Relaxed crystal structures

Ag2ZnSnTe2S2 (Fmm2), relaxed in HSEsol:
{"group": "Fmm2", "cell": {"a": 8.02, "b": 8.526, "c": 12.359}, "sites": [["Ag", "8b", 0.25, 0.25, 0], ["Zn", "4a", 0, 0, 0.209], ["Sn", "4a", 0, 0, 0.7227], ["Te", "8c", 0, 0.2366, 0.3458], ["S", "8d", 0.2511, 0, 0.1065]]}

YAgSnTe3 (Imm2), relaxed in HSEsol:
{"group": "Imm2", "cell": {"a": 4.343, "b": 6.124, "c": 13.203}, "sites": [["Ag", "2a", 0, 0, 0], ["Sn", "2a", 0, 0, 0.3355], ["Y", "2a", 0, 0, 0.6752], ["Te", "2b", 0, 0.5, 0.0143], ["Te", "2b", 0, 0.5, 0.3405], ["Te", "2b", 0, 0.5, 0.6719]]}

Ag3Sn2Si3P6 (I-43m), relaxed in HSEsol:
{"group": "I-43m", "cell": {"a": 10.303}, "sites": [["Ag", "12e", 0.1974, 0, 0], ["Si", "12d", 0.25, 0.5, 0], ["Sn", "8c", 0.295, 0.295, 0.295], ["P", "24g", 0.1257, 0.1257, 0.3715]]}

Ag3Sn3Ge2P6 (I-43m), relaxed in HSEsol:
{"group": "I-43m", "cell": {"a": 10.643}, "sites": [["Ag", "12e", 0.1897, 0, 0], ["Sn", "12d", 0.25, 0.5, 0], ["Ge", "8c", 0.2807, 0.2807, 0.2807], ["P", "24g", 0.1258, 0.1258, 0.3452]]}

Ag3Sn5P6 (I-43m), relaxed in HSEsol:
{"group": "I-43m", "cell": {"a": 10.783}, "sites": [["Ag", "12e", 0.1888, 0, 0], ["Sn", "12d", 0.25, 0.5, 0], ["Sn", "8c", 0.2888, 0.2888, 0.2888], ["P", "24g", 0.1233, 0.1233, 0.3499]]}

Ag3Sn3Ge2As6 (I-43m), relaxed in HSEsol:
{"group": "I-43m", "cell": {"a": 10.981}, "sites": [["Ag", "12e", 0.1828, 0, 0], ["Sn", "12d", 0.25, 0.5, 0], ["Ge", "8c", 0.282, 0.282, 0.282], ["As", "24g", 0.1249, 0.1249, 0.3428]]}

Ag3Sn3Ge2Sb6 (I-43m), relaxed in HSEsol:
{"group": "I-43m", "cell": {"a": 11.655}, "sites": [["Ag", "12e", 0.1735, 0, 0], ["Sn", "12d", 0.25, 0.5, 0], ["Ge", "8c", 0.2831, 0.2831, 0.2831], ["Sb", "24g", 0.1228, 0.1228, 0.3379]]}

ScZr2Pt2AgSn3 (Imm2), relaxed in HSEsol:
{"group": "Imm2", "cell": {"a": 4.474, "b": 13.456, "c": 6.353}, "sites": [["Ag", "2a", 0, 0, 0], ["Pt", "4d", 0, 0.3307, -0.0014], ["Sc", "2b", 0, 0.5, 0.2395], ["Zr", "4d", 0, 0.1692, 0.2536], ["Sn", "2b", 0, 0.5, 0.754], ["Sn", "4d", 0, 0.1659, 0.7478]]}

ScZr2Ir2AgSnSb2 (Imm2), relaxed in HSEsol:
{"group": "Imm2", "cell": {"a": 4.442, "b": 13.374, "c": 6.336}, "sites": [["Ag", "2a", 0, 0, 0], ["Ir", "4d", 0, 0.3292, 0.0041], ["Sc", "2b", 0, 0.5, 0.238], ["Zr", "4d", 0, 0.1681, 0.2595], ["Sn", "2b", 0, 0.5, 0.7607], ["Sb", "4d", 0, 0.1684, 0.7487]]}

Zr8Ir5Ag3Sn6Sb2 (I-43m), relaxed in HSEsol:
{"group": "I-43m", "cell": {"a": 12.645}, "sites": [["Ag", "12d", 0.25, 0.5, 0], ["Ir", "12e", 0.248, 0, 0], ["Ir", "8c", 0.2545, 0.2545, 0.2545], ["Zr", "8c", 0.1266, 0.1266, 0.1266], ["Zr", "24g", 0.3761, 0.3761, 0.1322], ["Sb", "8c", 0.378, 0.378, 0.378], ["Sn", "24g", 0.1256, 0.1256, 0.3713]]}

Ti8Ir5Ag3Sn6As2 (I-43m), relaxed in HSEsol:
{"group": "I-43m", "cell": {"a": 12.161}, "sites": [["Ag", "12d", 0.25, 0.5, 0], ["Ir", "12e", 0.2401, 0, 0], ["Ir", "8c", 0.2605, 0.2605, 0.2605], ["Ti", "8c", 0.1235, 0.1235, 0.1235], ["Ti", "24g", 0.378, 0.378, 0.139], ["As", "8c", 0.3795, 0.3795, 0.3795], ["Sn", "24g", 0.126, 0.126, 0.3701]]}

Zr6Ta2Ir5Ag3Sn6Ge2 (I-43m), relaxed in HSEsol:
{"group": "I-43m", "cell": {"a": 12.482}, "sites": [["Ag", "12d", 0.25, 0.5, 0], ["Ir", "12e", 0.2357, 0, 0], ["Ir", "8c", 0.252, 0.252, 0.252], ["Ta", "8c", 0.1215, 0.1215, 0.1215], ["Zr", "24g", 0.3759, 0.3759, 0.1365], ["Ge", "8c", 0.3768, 0.3768, 0.3768], ["Sn", "24g", 0.124, 0.124, 0.3684]]}
